Relaxed structures: CaPbHf2O6

In CaPbHf2O6, a fraction x of the Hf atoms was replaced by Zr. Every composition used one cell of 10 atoms with 2 of these sites, and the atoms and the lattice relaxed.

CaPbHf2O6 (Imm2), relaxed in MS-B86bl (VASP):
{"group": "Imm2", "cell": {"a": 5.801, "b": 8.091, "c": 5.771}, "sites": [["Ca", "2a", 0, 0, 0.9978], ["Hf", "4d", 0, 0.2491, 0.4778], ["O", "2a", 0, 0, 0.58], ["O", "2b", 0, 0.5, 0.4034], ["O", "8e", 0.2411, 0.2007, 0.2173], ["Pb", "2b", 0, 0.5, 0.9624]]}

CaPbHfZrO6 (Cm), relaxed in PBEsol (our DFT code):
{"group": "Cm", "cell": {"a": 9.874, "b": 5.777, "c": 5.742, "beta": 125.5}, "sites": [["Ca", "2a", 0.4998, 0.5, 0.9981], ["Hf", "2a", 0.2486, 0, 0.7703], ["O", "2a", 0.001, 0, 0.4087], ["O", "2a", 0.4994, 0, 0.1035], ["O", "4b", 0.1948, 0.2386, 0.9787], ["O", "4b", 0.3051, 0.2604, 0.5912], ["Pb", "2a", 0.0003, 0.5, 0.5385], ["Zr", "2a", 0.2512, 0.5, 0.273]]}

CaPbHfZrO6 (Cm), relaxed in r2SCAN (our DFT code):
{"group": "Cm", "cell": {"a": 9.917, "b": 5.8, "c": 5.765, "beta": 125.47}, "sites": [["Ca", "2a", 0.4998, 0.5, 0.9992], ["Hf", "2a", 0.2488, 0, 0.7708], ["O", "2a", 0.0012, 0, 0.4114], ["O", "2a", 0.4992, 0, 0.1018], ["O", "4b", 0.1956, 0.2393, 0.9784], ["O", "4b", 0.3042, 0.2594, 0.5896], ["Pb", "2a", 0.0003, 0.5, 0.5394], ["Zr", "2a", 0.251, 0.5, 0.2731]]}

CaPbHfZrO6 (Cm), relaxed in LDA (VASP):
{"group": "Cm", "cell": {"a": 9.785, "b": 5.719, "c": 5.699, "beta": 125.52}, "sites": [["Ca", "2a", 0.4997, 0.5, 0.9979], ["Hf", "2a", 0.2485, 0, 0.7702], ["O", "2a", 0.0017, 0, 0.4078], ["O", "2a", 0.4988, 0, 0.1037], ["O", "4b", 0.1938, 0.2379, 0.9773], ["O", "4b", 0.306, 0.2603, 0.593], ["Pb", "2a", 0.0004, 0.5, 0.5384], ["Zr", "2a", 0.2514, 0.5, 0.2732]]}

CaPbHfZrO6 (Cm), relaxed in r2SCAN+rVV10 (our DFT code):
{"group": "Cm", "cell": {"a": 9.889, "b": 5.781, "c": 5.755, "beta": 125.51}, "sites": [["Ca", "2a", 0.4998, 0.5, 0.9996], ["Hf", "2a", 0.2488, 0, 0.7707], ["O", "2a", 0.0012, 0, 0.4104], ["O", "2a", 0.4992, 0, 0.1025], ["O", "4b", 0.1952, 0.2392, 0.9781], ["O", "4b", 0.3047, 0.2595, 0.5901], ["Pb", "2a", 0.0003, 0.5, 0.5389], ["Zr", "2a", 0.2511, 0.5, 0.2732]]}

CaPbHfZrO6 (Cm), relaxed in MS-B86bl (VASP):
{"group": "Cm", "cell": {"a": 9.971, "b": 5.83, "c": 5.795, "beta": 125.43}, "sites": [["Ca", "2a", 0.4997, 0.5, 0.0005], ["Hf", "2a", 0.2489, 0, 0.7709], ["O", "2a", 0.0017, 0, 0.4179], ["O", "2a", 0.4986, 0, 0.0985], ["O", "4b", 0.1984, 0.2398, 0.9796], ["O", "4b", 0.3015, 0.2579, 0.5863], ["Pb", "2a", 0.0003, 0.5, 0.5393], ["Zr", "2a", 0.2509, 0.5, 0.2729]]}

CaPbZr2O6 (Imm2), relaxed in PBEsol (our DFT code) (doubtful: two programs disagree under PBEsol):
{"group": "Imm2", "cell": {"a": 5.791, "b": 8.055, "c": 5.755}, "sites": [["Ca", "2a", 0, 0, 0.0024], ["O", "2a", 0, 0, 0.5945], ["O", "2b", 0, 0.5, 0.3942], ["O", "8e", 0.239, 0.1935, 0.2149], ["Pb", "2b", 0, 0.5, 0.9608], ["Zr", "4d", 0, 0.2487, 0.4784]]}

CaPbZr2O6 (Imm2), relaxed in r2SCAN (our DFT code) (doubtful: two programs disagree under PBEsol):
{"group": "Imm2", "cell": {"a": 5.818, "b": 8.097, "c": 5.781}, "sites": [["Ca", "2a", 0, 0, 0.0015], ["O", "2a", 0, 0, 0.5924], ["O", "2b", 0, 0.5, 0.3955], ["O", "8e", 0.2398, 0.1942, 0.2158], ["Pb", "2b", 0, 0.5, 0.9597], ["Zr", "4d", 0, 0.2489, 0.478]]}

CaPbZr2O6 (Imm2), relaxed in r2SCAN+rVV10 (our DFT code):
{"group": "Imm2", "cell": {"a": 5.798, "b": 8.072, "c": 5.771}, "sites": [["Ca", "2a", 0, 0, 0.0011], ["O", "2a", 0, 0, 0.5934], ["O", "2b", 0, 0.5, 0.3947], ["O", "8e", 0.2397, 0.1937, 0.2157], ["Pb", "2b", 0, 0.5, 0.9603], ["Zr", "4d", 0, 0.2488, 0.4781]]}

CaPbZr2O6 (Imm2), relaxed in MS-B86bl (VASP):
{"group": "Imm2", "cell": {"a": 5.858, "b": 8.158, "c": 5.819}, "sites": [["Ca", "2a", 0, 0, 0.0006], ["O", "2a", 0, 0, 0.5876], ["O", "2b", 0, 0.5, 0.3971], ["O", "8e", 0.2407, 0.1963, 0.2168], ["Pb", "2b", 0, 0.5, 0.9594], ["Zr", "4d", 0, 0.249, 0.4782]]}

CaPbZr2O6 (Imm2), relaxed in LDA (SIESTA):
{"group": "Imm2", "cell": {"a": 5.745, "b": 7.999, "c": 5.728}, "sites": [["Ca", "2a", 0, 0, 0.0025], ["O", "2a", 0, 0, 0.5965], ["O", "2b", 0, 0.5, 0.3946], ["O", "8e", 0.2377, 0.193, 0.2136], ["Pb", "2b", 0, 0.5, 0.963], ["Zr", "4d", 0, 0.2485, 0.4786]]}
